Relaxed structures from a DFT study of these cases:
- a Si dangling bond (backed by two N and one O) with B in place of the Si near the interface of SiO2 on Si3N4
- a Si dangling bond (backed by two N and one O) near the interface of SiO2 on Si3N4

They can include metastable forms and reference structures, such as a clean host or a free molecule. Learned potentials proposed many of the starting structures, and made any amorphous part.

A periodic cell (BH10N81O75Si96, charge -2), relaxed in r2SCAN:
263
Lattice="11.3 0 0 0 11.3 0 0.0291 0.0511 25.4063" pbc="T T T"
O 6.335 10.144 0.096
Si 6.873 8.612 0.215
N 1.811 6.496 0.331
Si 3.226 9.756 0.28
O 10.42 10.599 0.333
O 9.006 5.927 0.361
N 10.734 7.874 0.422
O 4.98 5.953 0.783
N 4.198 8.394 0.796
N 1.681 9.302 0.846
O 10.979 2.875 0.998
N 3.808 11.175 1.036
Si 1.11 2.028 1.074
Si 6.103 4.837 1.1
Si 5.543 10.942 1.225
B 9.753 2.383 1.321
N 8.521 3.131 1.287
Si 3.471 3.84 1.295
Si 10.031 6.617 1.406
N 6.315 1.082 1.506
O 2.536 2.563 1.633
N 5.085 3.531 1.696
N 6.649 7.973 1.807
N 9.383 1.022 1.859
Si 10.653 11.161 1.874
Si 7.821 1.664 1.951
N 11.235 5.511 1.983
Si 1.55 6.156 1.957
N 0.727 0.869 2.227
N 2.737 4.982 2.31
N 7.125 5.295 2.419
Si 5.06 8.448 2.36
Si 1.331 9.22 2.561
Si 5.561 2.175 2.669
N 5.251 10.097 2.746
Si 8.096 3.926 2.781
N 11.003 9.793 2.835
Si 3.79 11.051 2.843
Si 7.423 6.941 2.947
N 9.179 7.114 2.887
H 10.296 9.071 2.936
N 1.506 7.567 3.058
N 7.117 2.572 3.32
Si 11.026 4.632 3.457
H 3.639 6.958 3.484
N 2.429 10.203 3.471
N 4.351 1.29 3.568
N 0.923 3.434 3.724
N 9.538 3.868 3.731
N 4.446 7.529 3.681
Si 2.427 4.26 3.833
Si 0.756 1.7 3.852
H 9.763 1.854 4.16
N 10.527 1.287 4.488
Si 9.696 6.724 4.535
N 11.207 6.01 4.622
N 6.869 7.398 4.565
N 2.465 5.686 4.707
Si 1.389 6.937 4.726
N 2.031 1.15 4.874
N 3.493 3.542 4.95
Si 3.591 1.879 5.075
N 8.474 5.56 5.104
Si 1.958 10.722 5.089
H 7.475 2.437 5.193
Si 5.286 7.236 5.162
Si 9.076 4.026 5.459
N 0.408 10.416 5.676
Si 10.364 0.306 5.831
N 9.318 7.78 5.836
N 8.143 2.684 5.926
Si 3.358 4.999 5.946
Si 7.831 6.861 5.92
N 4.913 5.688 5.997
H 5.644 10.727 6.093
N 1.903 7.702 6.205
N 3.149 10.136 6.18
N 9.004 10.66 6.28
H 10.891 5.007 6.403
N 5.124 8.3 6.549
N 4.275 1.532 6.608
N 10.219 4.292 6.652
Si 3.409 8.535 6.805
Si 4.437 11.11 6.826
Si 9.379 9.071 6.913
N 2.328 5.142 7.345
N 10.815 0.821 7.363
Si 5.852 5.264 7.408
N 7.048 6.562 7.385
Si 0.454 10.632 7.405
Si 7.538 2.457 7.528
N 6.139 3.547 7.551
Si 1.876 6.767 7.733
N 6.881 0.825 7.827
N 7.768 9.145 7.75
Si 8.079 10.884 7.766
Si 6.382 8.146 7.871
N 10.845 9.261 7.933
Si 4.751 2.554 8.03
N 1.706 0.187 8.201
N 0.654 3.11 8.231
Si 10.319 3.736 8.24
N 3.226 7.655 8.3
Si 0.576 1.451 8.539
N 8.976 2.676 8.499
N 4.383 10.745 8.508
Si 2.019 4.011 8.613
N 4.964 5.52 8.828
N 3.347 3.058 8.854
N 0.621 6.926 8.908
Si 5.727 0.346 9.15
N 8.922 11.154 9.234
Si 0.326 8.591 9.303
Si 4.343 6.983 9.439
Si 2.771 10.898 9.416
N 5.654 8.121 9.469
N 5.283 1.892 9.58
N 10.255 4.835 9.554
H 5.285 4.917 9.576
Si 9.438 1.468 9.673
N 1.777 9.492 9.867
N 11.101 1.347 10.072
H 9.442 4.735 10.144
N 1.744 4.819 10.117
Si 0.277 5.718 10.17
N 6.463 10.634 10.281
Si 3.739 2.19 10.377
N 2.966 0.74 10.606
Si 8.032 11.176 10.693
Si 5.838 9.144 10.844
N 10.915 8.695 10.851
N 8.339 1.581 10.979
N 3.873 6.471 11.017
H 8.803 7.063 10.984
Si 2.941 4.974 11.319
Si 1.152 9.32 11.471
Si 0.645 1.309 11.68
N 3.726 3.454 11.655
Si 9.981 7.556 11.715
N 11.165 6.249 11.792
N 4.428 9.157 11.899
O 6.986 8.733 11.951
Si 3.722 7.625 12.291
N 0.83 10.737 12.291
N 8.582 10.789 12.289
N 2.016 8.031 12.407
Si 8.859 1.222 12.564
N 10.44 1.697 12.75
O 2.225 5.409 12.733
Si 1.141 6.615 12.895
O 5.588 4.669 12.987
Si 7.33 9.947 13.019
N 5.968 11.047 13.063
Si 4.428 3.52 13.262
N 9.583 8.168 13.277
Si 4.488 10.23 13.309
H 10.117 9.018 13.448
O 3.166 11.1 13.601
O 7.791 1.701 13.716
O 5.174 2.179 13.711
N 4.624 7.015 13.744
Si 1.564 10.814 13.791
Si 5.978 5.932 13.914
O 7.432 6.718 13.88
Si 6.318 1.119 14.015
Si 11.3 1.97 14.142
O 1.008 3.229 14.327
O 0.773 6.868 14.477
Si 8.383 7.931 14.474
O 3.487 3.805 14.616
O 0.813 0.64 14.666
N 7.499 9.409 14.659
O 1.367 9.476 14.704
N 4.77 9.508 14.901
Si 4.437 7.884 15.222
O 10.191 2.249 15.305
O 6.173 5.165 15.35
Si 2.155 3.342 15.449
Si 1.438 8.041 15.403
O 6.269 0.479 15.528
Si 6.2 10.134 15.637
O 2.955 7.622 15.783
O 9.089 7.73 15.925
O 2.373 1.909 16.262
O 5.519 7.382 16.363
O 1.515 4.394 16.578
Si 6.265 5.981 16.729
Si 10.217 1.994 16.865
O 10.411 5.733 16.851
O 0.759 8.207 16.871
O 8.725 1.52 17.216
Si 9.246 6.785 17.217
O 0.042 0.935 17.324
Si 1.65 0.886 17.345
O 6.109 9.906 17.268
O 7.749 6.147 17.374
Si 0.16 4.66 17.46
O 1.947 10.558 17.459
O 10.581 3.33 17.692
O 5.427 5.112 17.77
Si 1.186 9.236 18.057
O 4.655 2.752 18.376
Si 7.93 1.759 18.576
O 7.238 3.226 18.618
O 9.633 7.519 18.637
Si 5.8 10.727 18.629
O 6.798 0.665 18.747
O 2.228 1.529 18.734
Si 5.76 3.881 18.738
O 11.078 9.706 18.727
O 4.347 0.121 18.8
O 0.514 5.185 18.944
Si 3.787 1.609 19.13
O 2.05 8.378 19.179
Si 9.962 8.845 19.521
O 9 1.485 19.751
O 8.549 9.588 19.772
O 6.012 9.799 19.958
O 5.687 4.576 20.194
O 3.804 6.545 20.196
Si 0.687 4.989 20.528
Si 2.476 7.463 20.464
O 3.873 2.102 20.673
O 1.781 3.807 20.722
Si 7.358 9.811 20.861
O 1.301 6.44 20.986
O 10.589 8.736 21.036
Si 4.796 5.593 21.077
Si 8.932 0.966 21.272
O 10.606 4.546 21.32
Si 3.08 3.236 21.501
O 7.642 11.283 21.536
O 10.222 0.055 21.617
O 2.885 8.459 21.694
O 3.931 4.542 21.97
O 5.766 6.508 21.969
O 7.288 8.655 21.999
O 8.913 2.378 22.076
Si 10.836 9.947 22.116
O 1.117 10.261 22.334
Si 10 3.527 22.476
O 2.616 2.46 22.818
Si 6.801 7.359 22.867
Si 2.191 9.208 22.935
O 11.25 2.654 22.984
O 8.061 6.423 23.286
O 10.155 9.454 23.492
Si 1.358 2.947 23.677
O 9.315 4.29 23.722
O 1.408 4.628 23.75
O 1.281 8.151 23.772
O 3.663 6.557 23.979
O 3.227 9.837 24.029
N 6.096 7.778 24.371
Si 8.329 5.323 24.47
Si 2.523 5.515 24.558
O 1.432 1.916 24.916
O 3.353 4.252 25.15
O 6.918 4.732 25.06
Si 4.682 7.185 25.117
Si 9.956 9.259 25.079
O 8.441 8.835 25.288
Si 1.085 8.011 25.368

A periodic cell (BH10N81O75Si96), relaxed in r2SCAN:
263
Lattice="11.3 0 0 0 11.3 0 0.0291 0.0511 25.4063" pbc="T T T"
O 6.325 10.132 0.104
Si 6.858 8.603 0.212
N 1.764 6.482 0.316
Si 3.227 9.749 0.274
O 9.057 5.851 0.366
N 10.707 7.913 0.435
O 10.29 10.674 0.402
O 11.112 3.127 0.706
O 4.982 5.926 0.753
N 4.181 8.376 0.799
N 1.671 9.306 0.826
Si 1.086 1.982 1.028
B 9.871 3.031 0.955
N 3.802 11.169 1.04
Si 6.083 4.803 1.086
Si 5.55 10.952 1.229
Si 3.432 3.802 1.307
N 8.617 2.917 1.35
Si 10.016 6.651 1.414
N 6.3 1.104 1.499
O 2.482 2.516 1.642
N 5.05 3.524 1.705
N 6.626 7.938 1.802
Si 1.54 6.152 1.947
N 11.212 5.543 2.015
Si 10.41 11.098 2.006
Si 7.858 1.418 2.125
N 0.403 1.026 2.221
N 2.71 4.96 2.31
N 7.146 5.239 2.385
Si 5.051 8.447 2.355
N 8.915 0.272 2.507
Si 1.334 9.215 2.536
Si 5.555 2.168 2.65
N 5.245 10.093 2.75
Si 8.076 3.861 2.81
Si 3.793 11.052 2.842
Si 7.397 6.905 2.934
N 9.143 7.106 2.897
N 11.046 9.755 2.859
N 1.529 7.562 3.051
H 10.341 9.067 3.092
N 7.105 2.549 3.326
Si 10.995 4.686 3.492
H 3.541 7.072 3.479
N 2.399 10.242 3.455
N 4.332 1.297 3.588
N 9.517 3.9 3.729
N 4.413 7.535 3.677
H 9.688 1.249 3.844
N 0.882 3.488 3.751
Si 2.397 4.278 3.843
Si 0.634 1.773 3.863
Si 9.648 6.741 4.547
N 10.424 1.407 4.553
N 6.82 7.344 4.56
N 2.433 5.703 4.723
N 11.172 6.058 4.654
Si 1.362 6.958 4.715
N 1.949 1.181 4.858
N 3.444 3.549 4.976
Si 3.531 1.884 5.068
N 8.46 5.552 5.139
Si 5.237 7.22 5.149
Si 1.891 10.75 5.058
H 7.404 2.455 5.204
Si 9.049 3.999 5.447
N 0.343 10.414 5.67
Si 10.29 0.326 5.802
N 9.243 7.8 5.846
Si 7.778 6.838 5.924
N 8.042 2.727 5.957
Si 3.311 5.004 5.956
N 4.868 5.681 6.023
N 1.863 7.725 6.207
N 3.084 10.166 6.194
N 8.928 10.693 6.286
H 10.874 4.984 6.364
H 5.565 10.698 6.392
N 5.072 8.293 6.546
N 10.205 4.273 6.637
N 4.175 1.551 6.659
Si 3.361 8.55 6.786
Si 9.292 9.095 6.902
Si 4.291 11.147 6.941
N 10.756 0.849 7.33
N 2.277 5.18 7.366
Si 5.79 5.28 7.437
N 7 6.564 7.405
Si 0.38 10.635 7.373
Si 7.468 2.497 7.55
N 6.062 3.553 7.657
Si 1.833 6.809 7.735
N 7.696 9.174 7.758
Si 7.988 10.908 7.754
N 6.801 0.877 7.917
Si 6.329 8.149 7.856
N 10.768 9.29 7.952
N 1.652 0.204 8.149
Si 4.674 2.555 8.078
Si 10.266 3.788 8.236
N 0.6 3.153 8.28
N 3.172 7.706 8.317
Si 0.55 1.489 8.424
N 8.934 2.715 8.502
Si 1.964 4.071 8.629
N 4.228 10.844 8.674
N 3.271 3.094 8.881
N 4.895 5.552 8.852
N 0.591 6.959 8.944
Si 5.668 0.373 9.23
N 8.882 11.176 9.198
Si 0.244 8.612 9.305
Si 4.294 7.028 9.444
Si 2.613 10.963 9.436
N 5.616 8.157 9.469
Si 9.412 1.472 9.598
N 10.228 4.859 9.577
H 5.26 4.988 9.611
N 5.1 1.861 9.704
N 1.704 9.548 9.878
N 11.097 1.271 9.983
H 9.362 4.866 10.095
N 1.712 4.835 10.166
Si 0.249 5.743 10.201
N 6.467 10.658 10.306
Si 3.575 2.299 10.418
N 2.427 0.99 10.675
Si 8.053 11.189 10.685
Si 5.865 9.148 10.85
N 10.904 8.693 10.896
N 8.442 1.59 10.995
N 3.86 6.504 11.039
H 8.794 7.058 11.047
Si 0.658 0.864 11.385
Si 2.928 5.026 11.354
Si 1.177 9.216 11.474
N 3.675 3.481 11.715
N 11.164 6.254 11.838
Si 9.973 7.548 11.773
O 7.039 8.747 11.938
N 4.463 9.187 11.92
N 8.704 10.761 12.241
Si 3.762 7.647 12.324
N 0.952 10.68 12.289
N 2.033 8.015 12.412
Si 9.083 1.175 12.505
N 10.785 1.598 12.609
O 2.23 5.412 12.785
O 5.612 4.747 12.936
Si 1.147 6.611 12.939
Si 7.436 9.944 13.011
N 6.087 11.071 13.048
Si 4.533 3.544 13.26
N 9.622 8.167 13.332
Si 4.607 10.255 13.327
H 10.189 8.987 13.528
O 3.26 11.138 13.546
O 5.416 2.251 13.608
O 8.048 1.636 13.697
N 4.657 7.059 13.761
Si 1.697 10.748 13.816
Si 6.014 5.97 13.919
O 7.463 6.759 13.902
Si 6.511 1.15 13.976
Si 0.118 1.89 14.145
O 1.214 3.069 14.185
O 0.83 6.87 14.521
Si 8.421 7.947 14.533
O 0.902 0.559 14.646
O 3.609 3.749 14.628
O 1.514 9.422 14.691
N 7.574 9.447 14.662
N 4.846 9.551 14.91
O 10.27 2.209 15.217
O 6.2 5.166 15.329
Si 4.514 7.921 15.254
Si 2.255 3.282 15.423
O 6.389 0.533 15.491
Si 1.523 8.011 15.464
Si 6.287 10.19 15.644
O 3.044 7.624 15.842
O 9.121 7.763 15.978
O 2.433 1.861 16.246
O 5.628 7.401 16.344
O 1.518 4.343 16.464
Si 6.329 5.97 16.723
Si 10.242 1.985 16.811
O 10.494 5.77 16.833
O 0.801 8.224 16.886
O 8.748 1.528 17.153
Si 9.304 6.782 17.248
O 0.084 0.948 17.267
O 6.162 9.948 17.255
Si 1.691 0.88 17.367
Si 0.205 4.649 17.414
O 7.82 6.103 17.351
O 1.969 10.556 17.48
O 10.576 3.347 17.582
O 5.465 5.123 17.754
Si 1.214 9.236 18.1
O 4.678 2.77 18.368
Si 7.969 1.773 18.538
O 7.274 3.238 18.572
Si 5.833 10.752 18.63
O 6.828 0.691 18.721
O 2.256 1.555 18.733
Si 5.795 3.89 18.729
O 9.685 7.489 18.673
O 4.373 0.139 18.769
O 11.1 9.693 18.754
O 0.594 5.096 18.906
Si 3.822 1.623 19.131
O 2.089 8.37 19.187
Si 9.986 8.831 19.559
O 9.048 1.484 19.698
O 8.561 9.558 19.763
O 6.033 9.816 19.945
O 5.725 4.577 20.185
O 3.82 6.518 20.197
Si 0.726 4.955 20.509
Si 2.5 7.441 20.472
O 3.916 2.091 20.676
O 1.821 3.783 20.737
O 1.306 6.422 20.947
Si 7.377 9.811 20.857
Si 4.823 5.577 21.079
O 10.592 8.741 21.079
Si 8.963 0.972 21.23
O 10.637 4.526 21.295
Si 3.119 3.216 21.517
O 7.673 11.293 21.497
O 10.253 0.069 21.586
O 2.895 8.432 21.703
O 8.926 2.389 22.024
O 3.975 4.517 21.978
O 5.783 6.506 21.964
O 7.292 8.665 22.003
Si 10.855 9.974 22.138
O 1.143 10.267 22.325
Si 10.019 3.517 22.452
O 2.643 2.426 22.823
Si 6.799 7.368 22.869
Si 2.197 9.199 22.934
O 11.25 2.626 22.982
O 8.059 6.424 23.293
O 10.179 9.54 23.535
Si 1.369 2.895 23.665
O 9.328 4.271 23.717
O 1.406 4.581 23.74
O 1.266 8.15 23.759
O 3.642 6.53 23.983
O 3.238 9.819 24.026
N 6.077 7.77 24.366
Si 8.336 5.32 24.453
Si 2.498 5.491 24.557
O 1.426 1.809 24.885
O 6.965 4.666 25.085
Si 4.666 7.172 25.108
Si 9.917 9.318 25.113
O 3.312 4.223 25.168
O 8.421 8.786 25.247
Si 1.056 8.016 25.354

A periodic cell (BH10N81O75Si96), relaxed in r2SCAN:
263
Lattice="11.3 0 0 0 11.3 0 0.0291 0.0511 25.4063" pbc="T T T"
O 6.311 10.146 0.113
Si 6.856 8.617 0.218
N 1.789 6.491 0.337
Si 3.205 9.752 0.291
O 10.415 10.597 0.33
O 8.998 5.903 0.359
N 10.713 7.874 0.426
O 4.965 5.948 0.781
N 4.177 8.388 0.804
N 1.661 9.295 0.859
O 10.952 2.87 1.01
Si 1.088 2.029 1.071
Si 6.086 4.829 1.088
N 3.779 11.17 1.062
Si 5.516 10.935 1.243
B 9.725 2.373 1.32
N 8.491 3.117 1.292
Si 3.45 3.838 1.304
Si 10.01 6.612 1.398
N 6.285 1.073 1.535
O 2.507 2.566 1.651
N 5.064 3.527 1.707
N 6.625 7.973 1.814
N 9.358 1.01 1.86
Si 10.633 11.155 1.867
Si 7.796 1.65 1.96
N 11.212 5.508 1.995
Si 1.528 6.148 1.959
N 0.707 0.867 2.23
N 2.721 4.982 2.329
N 7.102 5.289 2.418
Si 5.034 8.441 2.361
Si 1.302 9.213 2.565
Si 5.536 2.173 2.685
Si 8.068 3.918 2.776
N 10.976 9.792 2.843
N 5.222 10.086 2.769
Si 7.395 6.934 2.939
N 9.151 7.109 2.889
H 10.269 9.066 2.916
Si 3.765 11.04 2.861
N 1.476 7.561 3.069
N 7.096 2.567 3.337
Si 10.996 4.627 3.459
H 3.608 6.942 3.468
N 2.4 10.19 3.498
N 4.324 1.285 3.604
N 0.893 3.433 3.743
N 9.506 3.863 3.74
N 4.408 7.516 3.683
Si 0.728 1.699 3.84
Si 2.398 4.256 3.842
H 9.73 1.852 4.097
N 10.486 1.3 4.468
Si 9.661 6.724 4.529
N 11.169 6.008 4.64
N 6.83 7.387 4.572
N 2.425 5.68 4.729
Si 1.349 6.932 4.721
N 1.984 1.143 4.903
N 3.45 3.533 4.984
Si 3.549 1.87 5.093
N 8.442 5.557 5.112
Si 1.912 10.716 5.09
H 7.415 2.455 5.192
Si 5.247 7.219 5.152
Si 9.033 4.021 5.451
N 0.345 10.406 5.665
Si 10.296 0.304 5.78
N 9.271 7.782 5.842
N 8.066 2.705 5.946
Si 7.789 6.849 5.918
Si 3.318 4.993 5.957
N 4.877 5.672 6.017
N 1.859 7.705 6.214
N 3.088 10.141 6.231
N 8.929 10.679 6.272
H 10.853 5 6.368
H 5.569 10.676 6.401
N 5.074 8.278 6.556
N 4.195 1.535 6.673
N 10.178 4.298 6.651
Si 3.363 8.523 6.798
Si 9.303 9.081 6.895
Si 4.299 11.129 6.958
N 10.749 0.842 7.314
N 2.288 5.167 7.37
Si 5.803 5.271 7.429
N 7.014 6.554 7.398
Si 0.376 10.632 7.373
Si 7.477 2.483 7.542
N 6.074 3.542 7.644
Si 1.833 6.791 7.741
N 7.706 9.159 7.749
Si 7.995 10.894 7.75
N 6.809 0.865 7.915
Si 6.338 8.135 7.857
N 10.772 9.282 7.948
N 1.647 0.202 8.147
Si 4.686 2.549 8.084
Si 10.261 3.788 8.24
N 0.596 3.151 8.266
N 3.174 7.686 8.325
Si 0.544 1.487 8.411
N 8.937 2.705 8.499
Si 1.966 4.058 8.628
N 4.232 10.839 8.689
N 4.912 5.539 8.848
N 3.275 3.082 8.88
N 0.588 6.946 8.944
Si 5.676 0.368 9.235
N 8.89 11.164 9.193
Si 0.246 8.602 9.303
Si 4.304 7.011 9.444
Si 2.611 10.959 9.435
N 5.624 8.143 9.468
Si 9.414 1.463 9.595
N 10.228 4.846 9.59
H 5.283 4.977 9.607
N 5.111 1.858 9.707
N 1.704 9.541 9.872
N 11.1 1.269 9.975
H 9.369 4.838 10.121
N 1.713 4.822 10.165
Si 0.25 5.732 10.205
N 6.477 10.646 10.3
Si 3.579 2.291 10.418
N 2.429 0.984 10.673
Si 8.062 11.175 10.682
Si 5.87 9.138 10.847
N 10.906 8.685 10.893
N 8.445 1.578 10.99
N 3.866 6.491 11.036
H 8.797 7.048 11.044
Si 0.659 0.86 11.379
Si 2.93 5.016 11.354
Si 1.178 9.21 11.47
N 3.678 3.472 11.713
N 11.167 6.247 11.84
Si 9.975 7.54 11.771
O 7.043 8.739 11.935
N 4.466 9.179 11.913
N 8.71 10.752 12.24
Si 3.766 7.639 12.319
N 0.953 10.674 12.282
N 2.036 8.007 12.405
Si 9.087 1.167 12.502
N 10.788 1.594 12.603
O 2.232 5.406 12.783
O 5.616 4.741 12.928
Si 1.151 6.606 12.937
Si 7.438 9.937 13.009
N 6.09 11.065 13.04
Si 4.538 3.538 13.257
N 9.622 8.161 13.328
Si 4.61 10.249 13.319
H 10.192 8.979 13.527
O 3.263 11.134 13.535
O 5.42 2.245 13.602
O 8.052 1.628 13.693
N 4.659 7.052 13.754
Si 1.701 10.745 13.81
Si 6.016 5.963 13.913
O 7.465 6.752 13.896
Si 6.514 1.143 13.97
Si 0.123 1.889 14.139
O 1.22 3.066 14.176
O 0.834 6.869 14.518
Si 8.42 7.942 14.528
O 0.906 0.557 14.638
O 3.615 3.746 14.623
O 1.521 9.418 14.684
N 7.572 9.441 14.658
N 4.846 9.544 14.902
O 10.275 2.212 15.21
Si 4.518 7.915 15.248
O 6.2 5.157 15.321
Si 2.259 3.282 15.417
O 6.39 0.527 15.484
Si 1.529 8.009 15.461
Si 6.284 10.185 15.641
O 3.049 7.617 15.837
O 9.121 7.761 15.971
O 2.433 1.862 16.241
O 5.635 7.395 16.333
O 1.525 4.348 16.453
Si 6.331 5.962 16.715
Si 10.245 1.992 16.805
O 10.497 5.769 16.816
O 0.808 8.223 16.882
O 8.746 1.548 17.143
Si 9.306 6.775 17.236
O 0.083 0.949 17.258
O 7.825 6.091 17.338
O 6.148 9.945 17.25
Si 1.69 0.884 17.364
Si 0.213 4.655 17.405
O 1.969 10.56 17.473
O 10.589 3.35 17.578
O 5.467 5.12 17.748
Si 1.211 9.243 18.094
O 4.676 2.777 18.379
Si 7.969 1.775 18.533
O 7.273 3.239 18.586
Si 5.827 10.756 18.625
O 6.829 0.689 18.7
O 2.252 1.56 18.73
Si 5.795 3.896 18.737
O 9.682 7.486 18.659
O 11.085 9.7 18.725
O 4.37 0.147 18.773
O 0.6 5.115 18.892
Si 3.816 1.63 19.139
O 2.081 8.388 19.191
Si 9.981 8.831 19.538
O 9.053 1.47 19.685
O 8.556 9.552 19.761
O 6.029 9.818 19.938
O 5.723 4.597 20.184
O 3.817 6.54 20.198
Si 0.719 4.968 20.498
Si 2.493 7.456 20.475
O 3.901 2.097 20.683
O 1.816 3.799 20.724
O 1.3 6.433 20.941
Si 7.372 9.814 20.853
O 10.61 8.734 21.045
Si 4.818 5.595 21.08
Si 8.961 0.973 21.223
O 10.625 4.539 21.27
Si 3.107 3.232 21.517
O 7.665 11.3 21.485
O 10.24 0.056 21.589
O 2.883 8.445 21.711
O 8.927 2.392 22.006
O 3.967 4.533 21.971
O 5.773 6.522 21.97
O 7.281 8.678 22.006
Si 10.842 9.955 22.121
O 1.122 10.264 22.344
Si 10.005 3.537 22.438
O 2.625 2.461 22.83
Si 6.799 7.376 22.873
Si 2.186 9.205 22.946
O 11.249 2.664 22.964
O 8.059 6.445 23.295
O 10.139 9.466 23.488
Si 1.353 2.952 23.667
O 9.3 4.295 23.68
O 1.403 4.633 23.738
O 1.266 8.152 23.779
O 3.647 6.558 23.984
O 3.216 9.834 24.045
N 6.082 7.785 24.375
Si 8.321 5.319 24.453
Si 2.508 5.515 24.559
O 1.412 1.928 24.916
O 6.909 4.728 25.053
Si 4.67 7.184 25.116
Si 9.939 9.261 25.073
O 3.329 4.252 25.163
O 8.424 8.844 25.3
Si 1.065 8.007 25.372
